Relaxed crystal structures

LuMgRh4Sn2 (R-3m), relaxed in r2SCAN:
{"group": "R-3m", "cell": {"a": 4.532, "c": 22.253}, "sites": [["Lu", "3a", 0, 0, 0], ["Mg", "3b", 0, 0, 0.5], ["Rh", "6c", 0, 0, 0.1261], ["Rh", "6c", 0, 0, 0.3778], ["Sn", "6c", 0, 0, 0.2479]]}

LuMgRh4Bi2 (R-3m), relaxed in r2SCAN:
{"group": "R-3m", "cell": {"a": 4.643, "c": 22.827}, "sites": [["Lu", "3a", 0, 0, 0], ["Mg", "3b", 0, 0, 0.5], ["Rh", "6c", 0, 0, 0.1257], ["Rh", "6c", 0, 0, 0.3778], ["Bi", "6c", 0, 0, 0.2481]]}

LuMgNi4Sn2 (R-3m), relaxed in r2SCAN:
{"group": "R-3m", "cell": {"a": 4.398, "c": 21.757}, "sites": [["Lu", "3a", 0, 0, 0], ["Mg", "3b", 0, 0, 0.5], ["Ni", "6c", 0, 0, 0.1261], ["Ni", "6c", 0, 0, 0.3791], ["Sn", "6c", 0, 0, 0.2478]]}

LuMg2Rh4Bi (R-3m), relaxed in r2SCAN:
{"group": "R-3m", "cell": {"a": 4.554, "c": 22.264}, "sites": [["Lu", "3a", 0, 0, 0], ["Bi", "3b", 0, 0, 0.5], ["Rh", "6c", 0, 0, 0.1266], ["Rh", "6c", 0, 0, 0.3778], ["Mg", "6c", 0, 0, 0.2522]]}

LuMg2Rh5Bi2 (R-3m), relaxed in r2SCAN:
{"group": "R-3m", "cell": {"a": 4.593, "c": 28.167}, "sites": [["Lu", "3a", 0, 0, 0], ["Mg", "6c", 0, 0, 0.1962], ["Bi", "6c", 0, 0, 0.4036], ["Rh", "6c", 0, 0, 0.1017], ["Rh", "6c", 0, 0, 0.2982], ["Rh", "3b", 0, 0, 0.5]]}
